Monoclinic Cs5AgSeS2 from first principles

Cs5AgSeS2 was built from Rb5AgSe3 (P-62m; itself a randomly generated crystal) by replacing Rb by Cs, then replacing 66.7% of the Se by S in an ordered pattern.

We optimised the atoms and lattice with plane-wave PBE in GPAW, keeping the symmetry. We then ran the hybrid HSE06+D3(BJ) (VASP) on the result. For comparison we relaxed it with the machine-learned potential PET-OMAD-S+D3(BJ).

Computing times, on virtual CPUs of a shared server
Method | k-points | One run
PBE (GPAW) | 3×3×5 | 3.3 min on 2 CPUs
HSE06+D3(BJ) (VASP) | 2×2×3 | not given
PET-OMAD-S+D3(BJ) | n/a | under 1 s on 1 CPU
One run is the wall time to compute the 9-atom cell from scratch, at fixed geometry with those k-points, plus any analysis of its bands, orbitals and charges, which differs between methods.

The formation energy's elemental references include the S8 molecule.

The crystal is monoclinic (Cm). Its primitive cell in JSON:
{"lattice_angstrom": [[4.9796, 8.1215, 0.0284], [-9.5232, -0.2518, 0.0284], [-0.016, 0.0276, 5.2455]], "species": ["Se", "S", "S", "Cs", "Cs", "Cs", "Cs", "Cs", "Ag"], "fractional": [[0.2937, 0.2937, 0.9931], [0.0011, 0.7312, 0.0041], [0.7312, 0.0011, 0.0041], [0.0003, 0.2606, 0.4981], [0.7098, 0.7098, 0.504], [0.2606, 0.0003, 0.4981], [0.6816, 0.3311, 0.999], [0.3311, 0.6816, 0.999], [0.9906, 0.9906, 0.0004]]}

At 0 K, PET-OMAD-S+D3(BJ) finds no imaginary vibration in a supercell of 18 atoms.

Band gap (eV): PBE gives 0.85, HSE06+D3(BJ) gives 1.65
Formation energy (eV/atom): PBE gives −0.843, PET-OMAD-S+D3(BJ) gives −0.949
Volume per atom (Å³): PBE gives 44.35, PET-OMAD-S+D3(BJ) gives 36.54
Bulk modulus (GPa): PET-OMAD-S+D3(BJ) gives 15

In PBE the gap is indirect; the valence edge is mainly S p, Ag d and Se p. PBE in the program VASP has no result, as its relaxation didn't settle in 14 steps.